Relaxed structures from a DFT study of these cases:
- Ru (P63/mmc)
- pseudomorphic Ru on bare TiN(100)

They can include metastable forms and reference structures, such as a clean host or a free molecule. Learned potentials proposed many of the starting structures, and made any amorphous part.

Whole layers (N8RuTi8), relaxed in r2SCAN+rVV10 with the first 4 atoms held:
17
Lattice="2.4854 -1.6569 0 1.6569 2.4854 0 0 0 36.8" pbc="T T F"
Ti 0 0 2
N 2.071 0.414 2
N 0 0 4.112
Ti 2.071 0.414 4.112
Ti 2.484 -1.656 6.231
N 2.07 0.415 6.228
N 2.483 -1.655 8.336
Ti 2.069 0.416 8.343
N 2.068 0.417 10.445
Ti 2.482 -1.655 10.459
Ti 2.067 0.417 12.538
N 2.481 -1.654 12.576
Ti 2.48 -1.654 14.67
N 2.066 0.418 14.695
N 2.48 -1.653 16.686
Ti 2.066 0.418 16.892
Ru 2.48 -1.653 18.628

Whole layers (N8RuTi8, net moment 0.5 μB), relaxed in r2SCAN+rVV10 with the first 4 atoms held:
17
Lattice="2.4854 -1.6569 0 1.6569 2.4854 0 0 0 36.8" pbc="T T F"
Ti 0 0 2
N 2.071 0.414 2
N 0 0 4.112
Ti 2.071 0.414 4.112
Ti 0 0 6.217
N 2.071 0.414 6.232
N 0 0 8.32
Ti 2.071 0.414 8.36
Ti 0 0 10.445
N 2.071 0.414 10.447
Ti 2.071 0.414 12.538
N 0 0 12.577
N 2.071 0.414 14.656
Ti 0 0 14.835
N 0 0 16.755
Ti 2.071 0.414 17.273
Ru 2.072 0.414 19.37

Whole layers (N8RuTi8, net moment 1.9 μB), relaxed in r2SCAN+rVV10 with the first 4 atoms held:
17
Lattice="2.4854 -1.6569 0 1.6569 2.4854 0 0 0 36.8" pbc="T T F"
Ti 0 0 2
N 2.071 0.414 2
N 0 0 4.112
Ti 2.071 0.414 4.112
Ti 0 0 6.239
N 2.071 0.414 6.228
N 0 0 8.336
Ti 2.071 0.414 8.35
Ti 0 0 10.447
N 2.071 0.414 10.46
N 0 0 12.567
Ti 2.071 0.414 12.569
Ti 0 0 14.672
N 2.071 0.414 14.694
N 0 0 16.814
Ti 2.071 0.414 16.801
Ru 1.243 -0.828 18.869

Whole layers (N8RuTi8), relaxed in PBEsol with the first 4 atoms held:
17
Lattice="2.4854 -1.6569 0 1.6569 2.4854 0 0 0 36.8" pbc="T T F"
Ti 0 0 2
N 2.071 0.414 2
N 0 0 4.112
Ti 2.071 0.414 4.112
Ti 0 0 6.211
N 2.071 0.414 6.211
N 0 0 8.303
Ti 2.071 0.414 8.313
Ti 2.485 -1.657 10.41
N 2.071 0.415 10.399
N 2.485 -1.657 12.513
Ti 2.07 0.415 12.477
Ti 2.485 -1.656 14.591
N 2.071 0.415 14.618
N 0 0 16.607
Ti 2.071 0.414 16.755
Ru 2.485 -1.657 18.52

Whole layers (N8RuTi8), relaxed in rev-vdW-DF2 with the first 4 atoms held:
17
Lattice="2.4854 -1.6569 0 1.6569 2.4854 0 0 0 36.8" pbc="T T F"
Ti 0 0 2
N 2.071 0.414 2
N 0 0 4.112
Ti 2.071 0.414 4.112
Ti 2.484 -1.656 6.237
N 2.07 0.415 6.232
N 2.483 -1.656 8.346
Ti 2.069 0.416 8.352
Ti 2.483 -1.655 10.472
N 2.068 0.416 10.46
N 2.482 -1.655 12.591
Ti 2.068 0.417 12.561
Ti 2.481 -1.654 14.685
N 2.067 0.417 14.719
N 2.481 -1.654 16.724
Ti 2.067 0.417 16.89
Ru 2.481 -1.654 18.668

Whole layers (N8RuTi8), relaxed in RPBE with the first 4 atoms held:
17
Lattice="2.4854 -1.6569 0 1.6569 2.4854 0 0 0 36.8" pbc="T T F"
Ti 0 0 2
N 2.071 0.414 2
N 0 0 4.112
Ti 2.071 0.414 4.112
Ti 0.002 -0.001 6.281
N 2.073 0.413 6.269
N 0.003 -0.002 8.419
Ti 2.074 0.412 8.42
Ti 0.004 -0.003 10.576
N 2.075 0.411 10.565
N 0.005 -0.004 12.726
Ti 2.077 0.411 12.701
Ti 0.006 -0.004 14.849
N 2.077 0.41 14.891
N 0.006 -0.004 16.929
Ti 2.078 0.41 17.108
Ru 0.007 -0.004 18.897

Whole layers (N8Ru2Ti8, net moment 1.2 μB), relaxed in r2SCAN+rVV10 with the first 4 atoms held:
18
Lattice="2.4854 -1.6569 0 1.6569 2.4854 0 0 0 36.8" pbc="T T F"
Ti 0 0 2
N 2.071 0.414 2
N 0 0 4.112
Ti 2.071 0.414 4.112
Ti 0 0 6.24
N 2.071 0.414 6.228
N 0.001 0 8.342
Ti 2.072 0.414 8.344
Ti 0.001 -0.001 10.459
N 2.072 0.414 10.457
N 0.001 -0.001 12.565
Ti 2.072 0.413 12.566
Ti 0.001 -0.001 14.643
N 2.073 0.413 14.714
N 0.002 -0.002 16.755
Ti 2.073 0.413 16.808
Ru 0.003 -0.002 18.78
Ru 2.074 0.412 20.247

Whole layers (N8Ru2Ti8, net moment 0.9 μB), relaxed in PBEsol with the first 4 atoms held:
18
Lattice="2.4854 -1.6569 0 1.6569 2.4854 0 0 0 36.8" pbc="T T F"
Ti 0 0 2
N 2.071 0.414 2
N 0 0 4.112
Ti 2.071 0.414 4.112
Ti 0 0 6.22
N 2.071 0.414 6.21
N 2.485 -1.657 8.307
Ti 2.071 0.414 8.313
N 2.07 0.414 10.41
Ti 4.141 0.829 10.408
Ti 2.07 0.414 12.503
N 4.141 0.829 12.501
N 2.069 0.415 14.631
Ti 4.141 0.829 14.569
Ti 2.069 0.415 16.685
N 4.14 0.829 16.675
Ru 4.138 0.829 18.678
Ru 2.067 0.415 20.111

Whole layers (N8Ru2Ti8, net moment 0.9 μB), relaxed in rev-vdW-DF2 with the first 4 atoms held:
18
Lattice="2.4854 -1.6569 0 1.6569 2.4854 0 0 0 36.8" pbc="T T F"
Ti 0 0 2
N 2.071 0.414 2
N 0 0 4.112
Ti 2.071 0.414 4.112
N 2.07 0.414 6.232
Ti 4.141 0.829 6.244
N 4.14 0.829 8.349
Ti 2.069 0.414 8.353
N 2.068 0.415 10.47
Ti 4.139 0.829 10.468
Ti 2.068 0.415 12.583
N 4.139 0.829 12.579
N 2.067 0.415 14.731
Ti 4.138 0.829 14.663
Ti 2.067 0.415 16.81
N 4.138 0.829 16.79
Ru 4.139 0.829 18.82
Ru 2.068 0.415 20.289

Whole layers (N8Ru2Ti8, net moment 1.1 μB), relaxed in RPBE with the first 4 atoms held:
18
Lattice="2.4854 -1.6569 0 1.6569 2.4854 0 0 0 36.8" pbc="T T F"
Ti 0 0 2
N 2.071 0.414 2
N 0 0 4.112
Ti 2.071 0.414 4.112
N 2.07 0.414 6.269
Ti 4.142 0.828 6.286
Ti 2.07 0.414 8.422
N 4.141 0.828 8.419
N 2.069 0.414 10.573
Ti 4.141 0.828 10.567
Ti 2.069 0.414 12.721
N 4.14 0.828 12.711
Ti 4.14 0.828 14.822
N 2.069 0.414 14.901
Ti 2.068 0.414 17.017
N 4.14 0.828 16.995
Ru 4.14 0.828 19.051
Ru 2.069 0.414 20.561

Whole layers (N8Ru3Ti8, net moment 2.2 μB), relaxed in r2SCAN+rVV10 with the first 4 atoms held:
19
Lattice="2.4854 -1.6569 0 1.6569 2.4854 0 0 0 36.8" pbc="T T F"
Ti 0 0 2
N 2.071 0.414 2
N 0 0 4.112
Ti 2.071 0.414 4.112
Ti 2.485 -1.657 6.239
N 2.071 0.414 6.228
Ti 2.07 0.414 8.343
N 4.141 0.829 8.344
N 2.07 0.414 10.452
Ti 4.141 0.829 10.466
Ti 2.069 0.415 12.554
N 4.14 0.829 12.573
N 2.068 0.415 14.716
Ti 4.14 0.829 14.652
N 4.139 0.829 16.721
Ti 2.068 0.415 16.864
Ru 4.138 0.829 18.717
Ru 2.066 0.415 20.392
Ru 4.137 0.829 21.818

Whole layers (N8Ru3Ti8, net moment 1 μB), relaxed in PBEsol with the first 4 atoms held:
19
Lattice="2.4854 -1.6569 0 1.6569 2.4854 0 0 0 36.8" pbc="T T F"
Ti 0 0 2
N 2.071 0.414 2
N 0 0 4.112
Ti 2.071 0.414 4.112
N 2.07 0.414 6.21
Ti 4.141 0.828 6.215
Ti 2.068 0.414 8.311
N 4.139 0.829 8.306
N 2.067 0.414 10.401
Ti 4.138 0.829 10.414
Ti 2.067 0.414 12.484
N 4.138 0.829 12.507
N 2.067 0.414 14.632
Ti 4.138 0.829 14.571
N 4.139 0.829 16.632
Ti 2.067 0.414 16.738
Ru 4.139 0.829 18.601
Ru 2.068 0.414 20.263
Ru 4.139 0.829 21.672

Whole layers (N8Ru3Ti8, net moment 1.1 μB), relaxed in rev-vdW-DF2 with the first 4 atoms held:
19
Lattice="2.4854 -1.6569 0 1.6569 2.4854 0 0 0 36.8" pbc="T T F"
Ti 0 0 2
N 2.071 0.414 2
N 0 0 4.112
Ti 2.071 0.414 4.112
Ti 0 0 6.242
N 2.071 0.414 6.231
N 2.485 -1.657 8.35
Ti 2.071 0.414 8.351
N 2.07 0.414 10.463
Ti 4.142 0.829 10.476
Ti 2.07 0.414 12.568
N 4.141 0.829 12.587
N 2.07 0.415 14.734
Ti 4.141 0.829 14.667
N 4.141 0.829 16.75
Ti 2.069 0.415 16.872
Ru 4.14 0.829 18.744
Ru 2.068 0.415 20.439
Ru 4.14 0.829 21.914

Whole layers (N8Ru3Ti8, net moment 1.2 μB), relaxed in RPBE with the first 4 atoms held:
19
Lattice="2.4854 -1.6569 0 1.6569 2.4854 0 0 0 36.8" pbc="T T F"
Ti 0 0 2
N 2.071 0.414 2
N 0 0 4.112
Ti 2.071 0.414 4.112
Ti 2.485 -1.657 6.288
N 2.071 0.414 6.269
Ti 2.07 0.414 8.42
N 4.141 0.829 8.424
N 2.07 0.414 10.569
Ti 4.141 0.829 10.581
Ti 2.07 0.414 12.71
N 4.141 0.829 12.723
Ti 4.141 0.829 14.832
N 2.07 0.414 14.907
N 4.14 0.829 16.959
Ti 2.069 0.414 17.089
Ru 4.14 0.829 18.98
Ru 2.069 0.414 20.713
Ru 4.14 0.829 22.245
